Relaxed structures from a DFT study of interstitial H in amorphous In-Zn oxide (In:Zn = 1:1)

They can include metastable forms and reference structures, such as a clean host or a free molecule. Learned potentials proposed many of the starting structures, and made any amorphous part.

A periodic cell (HIn36O90Zn36, charge -1), relaxed in HSE06:
163
Lattice="12.6765 0 0 0 12.6765 0 0 0 12.6765" pbc="T T T"
O 12.672 1.462 0.095
O 11.922 4.955 0.133
Zn 12.501 10.957 0.075
O 11.56 9.191 0.162
Zn 1.858 1.734 0.481
O 8.697 5.052 0.525
Zn 7.131 10.313 0.789
In 1.154 5.263 0.924
O 0.935 7.429 0.88
O 5.713 6.554 1.013
In 4.401 4.92 1.234
O 3.478 9.813 1.34
Zn 7.705 6.481 1.369
Zn 10.442 4.992 1.466
O 9.694 0.351 1.632
Zn 11.65 0.984 1.679
Zn 2.49 8.175 1.712
O 8.961 9.713 1.66
In 4.08 11.855 1.735
O 4.957 1.179 1.77
O 1.753 3.25 1.839
Zn 11.944 8.042 1.763
O 12.295 11.714 1.833
O 2.395 0.418 1.861
O 7.559 2.405 1.939
O 10.941 3.061 1.877
O 6.221 11.318 2.095
O 10.481 6.797 2.247
Zn 6.755 0.608 2.389
O 3.399 6.5 2.486
In 10.378 11.114 2.466
Zn 9.403 2.138 2.696
Zn 3.359 2.274 2.708
Zn 5.335 7.317 2.731
O 0.437 5.535 2.822
O 4.707 3.807 2.989
Zn 1.066 12.488 3.045
O 7.516 7.041 3.214
O 11.26 9.255 3.229
In 0.08 3.438 3.287
In 9.254 8.317 3.319
Zn 6.798 3.407 3.422
O 1.713 8.542 3.521
O 12.451 1.349 3.565
Zn 11.428 6.204 3.946
O 5.068 8.737 3.898
Zn 3.268 9.607 3.874
O 4.056 11.4 3.901
In 1.946 6.362 4.096
In 6.322 10.539 4.073
O 11.092 4.327 4.249
O 6.677 0.064 4.299
Zn 0.187 9.584 4.287
O 8.512 2.562 4.435
O 10.352 11.915 4.37
O 3.149 1.695 4.544
O 8.256 9.784 4.554
O 0.911 11.421 4.656
O 6.543 4.68 4.781
Zn 4.627 4.584 4.881
In 4.697 0.472 4.992
O 1.321 4.209 4.953
O 9.8 7.068 5.004
In 7.909 6.124 5.186
O 0.167 6.83 5.238
In 11.837 0.34 5.357
O 3.708 6.268 5.454
In 10.067 3.514 5.741
In 7.772 1.2 5.868
In 9.409 10.961 5.931
In 2.085 2.69 6.049
In 4.768 8.115 5.962
O 2.932 9.235 5.96
O 5.948 9.945 6.093
In 2.383 11.263 6.142
O 10.2 1.543 6.248
O 5.789 1.817 6.167
Zn 11.039 7.916 6.248
O 12.467 9.239 6.191
O 0.884 1.028 6.32
Zn 0.274 5.223 6.35
O 6.755 7.316 6.446
O 3.838 3.728 6.674
O 8.79 4.843 6.741
Zn 1.411 8.158 6.673
Zn 7.637 9.027 6.747
O 4.156 12.154 6.779
O 7.861 12.029 6.879
O 9.529 9.202 7.137
O 10.908 11.931 7.105
O 11.504 4.285 7.187
O 1.576 6.2 7.511
Zn 12.093 10.504 7.541
In 5.933 11.285 7.65
Zn 7.47 3.865 7.746
In 3.546 5.547 7.671
O 1.199 11.402 7.818
In 4.881 2.328 7.89
O 7.827 1.989 7.985
O 4.471 7.437 8.029
Zn 10.104 5.569 8.129
O 11.377 7.128 8.067
In 9.948 0.875 8.215
O 1.416 3.043 8.162
O 5.953 4.888 8.266
In 1.147 0.782 8.357
In 6.522 7.046 8.585
H 9.949 2.771 8.727
O 1.656 8.678 8.685
O 6.644 9.415 8.688
O 3.243 1.348 8.83
Zn 0.494 7.101 8.891
In 12.164 3.408 8.966
O 8.595 6.79 8.968
In 10.083 8.383 9.124
O 11.894 1.268 9.155
Zn 3.536 8.596 9.266
O 11.732 10.003 9.396
O 5.955 12.153 9.546
In 1.228 10.456 9.745
Zn 7.159 1.1 9.762
O 5.543 2.4 9.83
O 3.535 4.871 9.763
O 9.037 0.036 9.871
O 10.758 4.762 9.867
O 3.467 10.521 9.897
Zn 10.354 11.185 10.142
In 2.438 3.118 10.152
Zn 9.498 3.253 10.197
O 1.428 12.556 10.295
In 3.657 12.609 10.296
In 5.677 4.433 10.39
O 9.088 9.681 10.368
In 7.087 10.505 10.468
O 6.293 6.45 10.607
O 7.875 4.199 10.653
O 0.496 3.35 10.79
O 0.765 6.74 10.758
Zn 12.435 0.686 11.017
Zn 2.729 6.298 11.039
Zn 11.691 5.89 11.145
In 8.488 6.199 11.08
O 10.331 7.302 11.084
O 3.747 7.936 11.163
O 3.19 1.899 11.688
O 11.143 12.025 11.696
O 7.196 1.355 11.85
O 1.348 10.049 11.804
O 9.807 2.398 11.908
Zn 0.459 8.31 11.886
Zn 5.742 7.66 12.012
O 5.886 9.609 12.002
In 3.709 9.944 11.954
O 8.146 11.245 12.146
In 9.217 0.338 12.162
O 4.341 12.111 12.211
In 9.577 8.979 12.343
In 5.157 1.601 12.4
Zn 11.66 3.074 12.415
O 5.619 3.741 12.491
O 2.871 5.079 12.525
O 7.953 7.699 12.512
In 7.817 3.25 12.654

A periodic cell (HIn36O90Zn36, charge -1), relaxed in r2SCAN:
163
Lattice="12.6765 0 0 0 12.6765 0 0 0 12.6765" pbc="T T T"
O 12.636 1.559 0.029
O 11.844 4.96 0.132
Zn 12.553 10.949 0.101
O 11.525 9.211 0.195
Zn 1.806 1.721 0.511
O 8.672 5.009 0.615
Zn 7.13 10.316 0.819
In 1.085 5.307 0.891
O 0.905 7.464 0.863
O 5.673 6.604 0.99
In 4.355 4.955 1.159
Zn 7.649 6.436 1.394
O 3.504 9.854 1.392
Zn 10.413 5.004 1.498
O 9.667 0.365 1.639
Zn 11.643 1 1.645
Zn 2.437 8.262 1.681
O 8.919 9.676 1.726
O 4.951 1.246 1.759
O 10.937 3.018 1.813
O 1.788 3.279 1.821
Zn 11.932 8.062 1.792
O 12.266 11.75 1.822
In 4.085 11.918 1.775
O 2.361 0.437 1.879
O 7.542 2.444 1.954
O 6.259 11.398 2.095
O 10.466 6.82 2.239
Zn 6.786 0.65 2.309
O 3.315 6.503 2.373
In 10.342 11.117 2.468
Zn 3.405 2.325 2.642
Zn 5.185 7.401 2.646
Zn 9.399 2.166 2.664
O 0.405 5.543 2.799
O 4.757 3.905 2.957
Zn 1.045 12.433 3.025
O 7.487 6.977 3.24
In 0.077 3.439 3.254
In 9.239 8.291 3.341
O 11.258 9.275 3.264
Zn 6.741 3.446 3.409
O 1.741 8.55 3.53
O 12.475 1.349 3.567
Zn 11.394 6.176 3.919
O 5.05 8.781 3.869
Zn 3.241 9.712 3.909
O 4.113 11.486 3.911
O 11.012 4.296 4.132
In 1.915 6.391 4.082
In 6.319 10.57 4.069
O 6.748 0.155 4.294
Zn 0.196 9.52 4.327
O 8.523 2.611 4.388
O 10.29 11.99 4.362
O 3.359 1.855 4.517
O 8.269 9.8 4.541
O 0.9 11.35 4.603
Zn 4.498 4.599 4.828
O 1.299 4.191 4.917
In 4.854 0.622 5.023
O 6.469 4.562 4.968
O 9.807 7.045 5.023
In 7.903 6.112 5.156
O 0.09 6.779 5.196
In 11.893 0.294 5.339
O 3.699 6.32 5.392
In 7.997 1.122 5.747
In 10.061 3.51 5.708
In 4.783 8.172 5.941
In 9.494 10.872 5.912
In 2.077 2.648 5.995
O 2.974 9.371 5.969
O 6.045 9.977 6.094
O 1.127 0.772 6.204
Zn 11.142 7.79 6.25
O 12.548 9.149 6.236
In 2.394 11.463 6.152
O 10.197 1.52 6.283
Zn 0.296 5.213 6.35
O 6.765 7.323 6.411
O 6.152 1.968 6.555
O 3.837 3.715 6.608
O 4.337 12.171 6.65
O 8.645 4.734 6.674
Zn 1.566 8.244 6.775
Zn 7.685 9.009 6.788
Zn 6.847 3.891 6.872
O 8.051 12.097 6.957
O 11.433 4.328 7.116
O 9.592 9.149 7.139
O 11.028 11.864 7.057
O 1.623 6.197 7.46
Zn 12.145 10.409 7.572
In 3.624 5.545 7.717
In 5.993 11.309 7.678
O 1.217 2.876 7.924
O 1.2 11.345 7.859
O 4.493 7.531 7.986
In 4.638 2.271 8.06
Zn 9.947 5.493 8.062
O 11.411 6.996 8.073
In 9.888 0.599 8.237
O 5.825 4.923 8.18
In 1.095 0.771 8.358
O 3.231 0.84 8.551
O 8.428 2.086 8.619
In 6.534 7.067 8.559
O 6.716 9.425 8.677
O 1.741 8.615 8.761
In 12.143 3.413 8.876
O 8.609 6.748 8.919
Zn 0.538 7.044 8.872
H 3.283 3.17 9.092
In 10.149 8.274 9.13
O 11.744 1.313 9.172
Zn 3.651 8.653 9.3
O 11.792 9.881 9.427
O 6.084 12.165 9.559
Zn 7.173 1.132 9.833
O 10.554 4.543 9.75
In 1.266 10.418 9.784
O 3.618 5.33 9.876
O 3.478 10.556 9.938
O 9.054 12.373 9.938
O 5.546 2.338 9.955
Zn 9.226 3.14 9.995
Zn 10.456 11.02 10.246
In 5.68 4.476 10.328
O 1.305 12.552 10.329
In 3.492 0.002 10.375
O 9.134 9.536 10.382
In 7.251 10.571 10.445
In 2.455 3.633 10.617
O 6.34 6.507 10.575
O 0.413 3.734 10.704
O 7.788 4.226 10.747
O 0.714 6.754 10.768
Zn 12.336 0.688 11.011
Zn 11.701 5.674 11.009
In 8.506 6.176 11.077
Zn 2.68 6.566 11.088
O 10.391 7.172 11.084
O 3.84 8.045 11.239
O 3.102 1.923 11.708
O 9.753 2.357 11.785
O 11.181 11.984 11.752
O 7.203 1.273 11.94
Zn 0.311 8.305 11.854
O 1.344 10.011 11.854
Zn 5.817 7.724 11.984
O 5.963 9.681 12
In 3.784 10.015 11.996
In 9.233 0.29 12.155
O 8.314 11.104 12.231
O 4.308 12.169 12.24
In 5.134 1.635 12.337
Zn 11.487 3.095 12.398
O 2.764 5.031 12.397
In 9.544 8.957 12.395
O 5.55 3.77 12.475
O 7.954 7.646 12.547
In 7.812 3.228 12.65

A periodic cell (HIn36O90Zn36, charge -1), relaxed in HSE06:
163
Lattice="12.6765 0 0 0 12.6765 0 0 0 12.6765" pbc="T T T"
O 12.638 1.575 -0.001
In 7.782 3.219 0.067
Zn 12.536 10.942 0.09
O 11.772 4.95 0.179
O 11.518 9.192 0.188
Zn 1.799 1.723 0.519
Zn 7.151 10.337 0.806
In 1.039 5.293 0.886
O 0.909 7.446 0.86
O 5.673 6.613 0.975
In 4.348 4.977 1.153
O 8.514 4.717 1.274
O 3.5 9.858 1.326
Zn 7.635 6.386 1.425
O 9.702 0.32 1.615
Zn 11.672 0.967 1.64
O 4.902 1.215 1.736
Zn 10.39 4.948 1.666
Zn 2.448 8.26 1.665
O 8.939 9.667 1.685
O 1.777 3.271 1.828
Zn 11.937 8.058 1.786
O 12.283 11.731 1.825
In 4.045 11.899 1.753
O 2.34 0.417 1.866
O 10.979 2.933 1.869
O 7.502 2.273 1.978
O 6.223 11.342 2.102
Zn 6.71 0.57 2.335
O 10.483 6.831 2.265
O 3.345 6.525 2.372
In 10.36 11.109 2.462
Zn 9.377 2.097 2.643
Zn 3.418 2.335 2.644
Zn 5.219 7.397 2.664
O 0.436 5.532 2.81
O 4.772 3.918 2.92
Zn 1.046 12.432 3.047
In 0.091 3.427 3.272
Zn 6.798 3.469 3.342
O 7.463 7.06 3.257
In 9.245 8.308 3.331
O 11.257 9.282 3.255
O 1.739 8.555 3.506
O 12.505 1.343 3.605
Zn 11.43 6.206 3.947
O 5.031 8.793 3.875
Zn 3.224 9.717 3.928
O 4.088 11.489 3.888
O 11.01 4.325 4.096
In 1.941 6.408 4.055
In 6.311 10.549 4.073
O 6.705 0.122 4.328
Zn 0.198 9.531 4.318
O 8.537 2.598 4.381
O 10.331 11.98 4.353
O 3.4 1.891 4.529
O 8.281 9.834 4.518
O 0.939 11.334 4.613
Zn 4.522 4.597 4.811
O 1.294 4.157 4.922
O 6.495 4.577 4.92
In 4.811 0.573 5.019
O 9.806 7.069 5.015
In 7.902 6.138 5.131
O 0.153 6.794 5.207
In 11.89 0.317 5.355
O 3.7 6.318 5.362
In 7.961 1.145 5.736
In 10.066 3.521 5.671
In 4.768 8.169 5.927
In 9.483 10.917 5.898
In 2.092 2.638 5.995
O 2.963 9.358 5.971
O 6.039 9.979 6.09
O 1.144 0.76 6.204
Zn 11.126 7.826 6.243
O 12.532 9.169 6.226
In 2.378 11.437 6.178
O 10.184 1.545 6.282
Zn 0.332 5.208 6.345
O 6.757 7.338 6.383
O 6.159 1.994 6.578
O 3.841 3.727 6.628
O 8.658 4.751 6.627
O 4.316 12.144 6.653
Zn 6.845 3.921 6.839
Zn 1.536 8.223 6.75
Zn 7.688 9.02 6.774
O 8.042 12.124 6.928
O 11.017 11.9 7.049
O 11.445 4.327 7.087
O 9.592 9.198 7.123
O 1.64 6.178 7.489
Zn 12.13 10.439 7.557
In 3.629 5.533 7.748
In 6.005 11.316 7.66
O 1.201 2.86 7.895
O 1.188 11.359 7.871
Zn 9.974 5.5 8.017
O 4.477 7.528 7.963
In 4.638 2.29 8.069
O 11.412 7.017 8.051
In 9.893 0.644 8.238
O 5.852 4.947 8.183
In 1.107 0.783 8.351
In 6.512 7.088 8.507
O 3.249 0.854 8.571
O 8.456 2.117 8.687
O 1.719 8.63 8.738
O 6.726 9.431 8.66
O 8.612 6.801 8.825
In 12.151 3.428 8.857
Zn 0.537 7.046 8.876
H 3.225 3.18 9.077
In 10.172 8.315 9.096
O 11.753 1.344 9.163
Zn 3.619 8.651 9.279
O 11.771 9.894 9.406
O 6.133 12.155 9.527
O 10.549 4.543 9.717
Zn 7.167 1.144 9.834
In 1.253 10.419 9.776
O 5.567 2.402 9.925
O 3.664 5.322 9.906
O 3.463 10.565 9.938
O 9.092 12.379 9.917
Zn 9.221 3.169 10.077
In 5.723 4.496 10.341
Zn 10.44 11.011 10.268
O 1.287 12.559 10.311
In 3.436 0.008 10.394
O 9.128 9.498 10.416
In 7.261 10.566 10.424
O 6.362 6.54 10.515
In 2.468 3.646 10.629
O 0.437 3.837 10.653
O 0.721 6.759 10.768
O 7.843 4.314 10.914
In 8.518 6.268 10.902
Zn 12.317 0.696 10.995
Zn 11.726 5.629 11.017
O 10.42 7.161 11.017
Zn 2.681 6.558 11.101
O 3.844 8.045 11.211
O 3.104 1.93 11.706
O 1.316 10.014 11.823
O 11.174 11.995 11.754
O 7.181 1.311 11.92
O 9.713 2.364 11.853
Zn 0.323 8.304 11.857
Zn 5.816 7.691 11.972
O 6.008 9.638 11.982
In 3.842 10.011 11.959
In 9.221 0.295 12.15
O 8.274 11.15 12.194
O 4.315 12.167 12.21
In 5.127 1.64 12.343
O 2.738 5.035 12.422
In 9.56 8.883 12.399
Zn 11.428 3.076 12.507
O 5.533 3.774 12.475
O 8.046 7.495 12.55

A periodic cell (HIn36O90Zn36, charge -1), relaxed in r2SCAN:
163
Lattice="12.6765 0 0 0 12.6765 0 0 0 12.6765" pbc="T T T"
O 12.656 1.499 0.081
O 11.884 4.933 0.095
Zn 12.521 10.935 0.111
O 11.545 9.18 0.172
Zn 1.836 1.743 0.495
O 8.684 5.015 0.635
Zn 7.046 10.317 0.832
In 1.121 5.248 0.878
O 0.911 7.415 0.855
O 5.688 6.597 1.017
In 4.392 4.94 1.189
Zn 7.657 6.434 1.405
O 3.478 9.806 1.441
Zn 10.451 5.008 1.476
O 9.684 0.39 1.617
Zn 11.648 0.993 1.665
Zn 2.457 8.159 1.68
O 8.882 9.709 1.722
O 4.894 1.218 1.768
O 10.973 3.067 1.84
O 1.807 3.251 1.843
Zn 11.966 8.065 1.786
O 12.242 11.722 1.838
In 4.021 11.887 1.821
O 2.32 0.397 1.862
O 7.511 2.416 1.95
O 6.154 11.365 2.146
O 10.501 6.816 2.238
Zn 6.686 0.672 2.394
O 3.387 6.513 2.474
In 10.305 11.155 2.472
Zn 9.407 2.185 2.601
Zn 3.421 2.329 2.683
Zn 5.27 7.37 2.716
O 0.444 5.527 2.803
O 4.806 3.888 2.979
Zn 1.014 12.438 3.031
O 7.477 7.038 3.233
O 11.219 9.3 3.232
In 0.11 3.431 3.284
In 9.253 8.31 3.311
Zn 6.811 3.461 3.453
O 1.655 8.526 3.478
O 12.454 1.346 3.568
Zn 3.221 9.609 3.828
Zn 11.451 6.199 3.926
O 5.053 8.792 3.899
In 1.951 6.355 4.099
In 6.327 10.569 4.098
O 3.927 11.46 4.093
O 11.126 4.329 4.237
O 6.65 0.151 4.32
O 8.591 2.658 4.323
Zn 0.149 9.513 4.296
O 10.187 12.054 4.359
O 3.361 1.836 4.52
O 8.257 9.77 4.584
O 0.747 11.389 4.625
Zn 4.571 4.578 4.844
O 1.357 4.185 4.953
O 6.531 4.649 4.956
O 9.835 7.075 4.987
In 7.914 6.201 5.165
In 11.84 0.335 5.344
In 4.72 0.49 5.265
O 0.167 6.784 5.252
O 3.734 6.272 5.449
In 8.046 1.107 5.63
In 10.057 3.539 5.726
O 2.853 9.213 5.884
In 9.495 10.875 5.917
In 2.151 2.655 6.039
In 4.743 8.201 5.978
O 5.992 10.043 6.105
In 2.266 11.27 6.08
O 1.053 0.872 6.25
O 12.467 9.169 6.202
O 10.172 1.544 6.288
Zn 11.07 7.817 6.28
Zn 0.298 5.17 6.361
O 6.741 7.386 6.423
O 6.569 2.223 6.591
O 3.932 3.643 6.678
O 8.734 4.865 6.68
Zn 1.433 8.101 6.688
Zn 7.664 9.056 6.761
Zn 6.952 4.06 6.955
O 8.069 12.123 6.955
O 11.003 11.88 7.05
O 11.472 4.273 7.169
O 9.569 9.157 7.163
O 1.63 6.144 7.498
O 3.902 11.484 7.478
Zn 12.079 10.394 7.572
In 3.668 5.535 7.652
In 6.071 11.358 7.703
In 4.868 2.005 7.797
O 1.126 11.341 7.844
O 4.453 7.551 8.025
O 1.361 2.973 8.091
Zn 9.975 5.517 8.109
O 11.373 7.019 8.09
In 9.842 0.602 8.239
O 5.858 5.089 8.174
In 1.055 0.734 8.345
H 3.574 11.011 8.278
In 6.513 7.152 8.594
O 8.501 2.119 8.747
O 1.635 8.63 8.707
O 6.746 9.49 8.688
O 3.152 1.296 8.866
In 12.139 3.394 8.934
Zn 0.514 7.011 8.872
O 8.578 6.777 8.967
O 11.743 1.283 9.139
In 10.099 8.303 9.163
Zn 3.494 8.56 9.332
O 11.731 9.885 9.429
O 6.007 12.232 9.607
O 5.495 2.422 9.749
Zn 7.142 1.211 9.841
O 10.602 4.589 9.802
O 3.515 4.892 9.754
In 1.181 10.408 9.789
O 3.408 10.52 9.944
O 9.002 12.345 9.941
In 2.44 3.117 10.094
Zn 9.283 3.179 10.088
In 5.68 4.452 10.282
Zn 10.419 11.034 10.26
O 1.313 12.53 10.309
In 3.531 12.627 10.404
O 9.096 9.556 10.453
In 7.217 10.617 10.487
O 6.253 6.501 10.596
O 0.487 3.384 10.743
O 7.788 4.25 10.758
O 0.722 6.676 10.752
Zn 12.36 0.71 11.021
Zn 2.708 6.287 11.018
Zn 11.645 5.761 11.056
In 8.446 6.204 11.098
O 10.338 7.203 11.115
O 3.713 7.935 11.217
O 3.137 1.869 11.675
O 11.172 12 11.743
O 7.159 1.323 11.889
O 9.761 2.369 11.853
Zn 0.386 8.257 11.854
O 1.336 9.999 11.858
Zn 5.753 7.697 12.018
O 5.89 9.644 12.001
In 3.708 9.941 12.02
In 9.21 0.31 12.148
O 8.199 11.183 12.275
O 4.277 12.086 12.284
In 5.119 1.622 12.391
Zn 11.556 3.06 12.399
In 9.545 8.94 12.43
O 5.568 3.744 12.463
O 2.845 5.058 12.49
O 7.926 7.663 12.568
In 7.778 3.252 12.669

A periodic cell (HIn36O90Zn36, charge -1), relaxed in HSE06:
163
Lattice="12.6765 0 0 0 12.6765 0 0 0 12.6765" pbc="T T T"
In 7.755 3.251 0.008
O 12.644 1.515 0.076
O 11.88 4.933 0.113
Zn 12.521 10.924 0.111
O 11.554 9.156 0.166
Zn 1.822 1.75 0.51
O 8.658 4.948 0.751
Zn 7.07 10.333 0.816
In 1.113 5.242 0.893
O 0.925 7.404 0.865
O 5.685 6.595 1.02
In 4.398 4.943 1.192
Zn 7.652 6.42 1.409
O 3.491 9.805 1.394
Zn 10.446 5.01 1.509
O 9.707 0.374 1.61
Zn 11.665 0.971 1.672
O 4.883 1.208 1.737
Zn 2.472 8.162 1.683
O 8.923 9.703 1.68
Zn 11.978 8.058 1.788
O 12.269 11.705 1.848
In 4.029 11.874 1.797
O 2.33 0.379 1.851
O 10.979 3.062 1.875
O 1.796 3.249 1.853
O 7.503 2.386 1.953
O 6.166 11.354 2.141
O 10.513 6.821 2.26
Zn 6.66 0.66 2.4
O 3.401 6.514 2.488
In 10.331 11.145 2.457
Zn 9.398 2.161 2.597
Zn 3.425 2.318 2.69
Zn 5.276 7.364 2.727
O 0.455 5.521 2.815
O 4.804 3.885 2.971
Zn 1.035 12.452 3.054
O 7.501 7.058 3.235
O 11.232 9.299 3.227
In 0.112 3.429 3.298
In 9.263 8.328 3.306
Zn 6.823 3.46 3.448
O 1.67 8.535 3.474
O 12.463 1.344 3.574
Zn 3.233 9.613 3.845
O 5.06 8.784 3.911
Zn 11.46 6.204 3.955
O 3.995 11.442 4.045
In 1.963 6.357 4.086
In 6.308 10.579 4.096
O 6.619 0.169 4.332
O 8.59 2.654 4.327
O 11.145 4.331 4.266
Zn 0.162 9.539 4.288
O 10.253 12.017 4.345
O 3.329 1.803 4.521
O 8.26 9.806 4.548
O 0.829 11.389 4.652
Zn 4.581 4.579 4.845
O 6.543 4.673 4.935
O 1.362 4.171 4.953
O 9.835 7.101 4.985
In 7.923 6.218 5.156
In 11.827 0.353 5.348
In 4.677 0.455 5.264
O 0.212 6.79 5.259
O 3.732 6.266 5.45
In 7.995 1.141 5.649
In 10.057 3.535 5.729
O 2.861 9.177 5.884
In 9.472 10.911 5.897
In 2.146 2.645 6.036
In 4.755 8.187 5.974
O 5.998 10.038 6.099
O 12.468 9.185 6.194
In 2.253 11.182 6.157
O 0.971 0.929 6.274
O 10.142 1.546 6.276
Zn 11.046 7.864 6.288
Zn 0.314 5.159 6.356
O 6.75 7.387 6.417
O 6.567 2.255 6.629
O 3.922 3.635 6.681
O 8.746 4.877 6.658
Zn 1.412 8.062 6.656
Zn 7.666 9.059 6.766
Zn 6.951 4.091 6.947
O 8.049 12.133 6.92
O 10.98 11.897 7.041
O 11.479 4.27 7.171
O 9.57 9.197 7.155
O 1.634 6.129 7.521
O 3.904 11.422 7.489
Zn 12.046 10.407 7.566
In 3.667 5.527 7.653
In 6.076 11.343 7.692
In 4.844 1.975 7.779
O 1.094 11.363 7.862
O 4.449 7.548 8.011
O 1.378 2.975 8.091
Zn 9.99 5.52 8.101
O 11.359 7.044 8.086
In 9.849 0.623 8.235
O 5.852 5.109 8.171
In 1.034 0.753 8.345
H 3.593 11.032 8.337
In 6.5 7.159 8.583
O 1.622 8.647 8.681
O 6.761 9.471 8.683
O 8.521 2.126 8.767
O 3.132 1.269 8.887
In 12.16 3.411 8.932
O 8.57 6.797 8.945
Zn 0.508 7.029 8.87
O 11.741 1.317 9.136
In 10.084 8.315 9.159
Zn 3.473 8.566 9.308
O 11.718 9.877 9.421
O 6.095 12.207 9.564
O 5.485 2.435 9.709
Zn 7.135 1.219 9.824
O 10.61 4.581 9.791
O 3.526 4.883 9.759
In 1.158 10.399 9.782
O 3.379 10.548 9.944
O 9.065 12.356 9.929
In 2.447 3.118 10.073
Zn 9.286 3.184 10.118
In 5.687 4.446 10.264
Zn 10.426 11.024 10.288
O 1.251 12.525 10.307
O 9.101 9.544 10.488
In 7.227 10.61 10.476
In 3.398 12.644 10.47
O 6.251 6.498 10.574
O 0.518 3.422 10.72
O 0.719 6.678 10.745
O 7.792 4.269 10.79
Zn 12.317 0.729 11.021
In 8.429 6.219 11.045
Zn 2.706 6.276 11.024
Zn 11.654 5.74 11.06
O 10.326 7.177 11.095
O 3.71 7.94 11.187
O 3.129 1.876 11.675
O 1.332 9.998 11.835
O 11.171 12 11.767
O 7.14 1.355 11.871
O 9.742 2.365 11.879
Zn 0.415 8.25 11.866
Zn 5.758 7.681 12.01
O 5.91 9.627 11.984
In 3.74 9.935 11.99
In 9.209 0.315 12.14
O 8.152 11.244 12.244
O 4.272 12.082 12.263
In 5.114 1.627 12.377
In 9.574 8.867 12.43
Zn 11.511 3.059 12.476
O 5.552 3.745 12.452
O 2.842 5.088 12.528
O 7.946 7.616 12.556
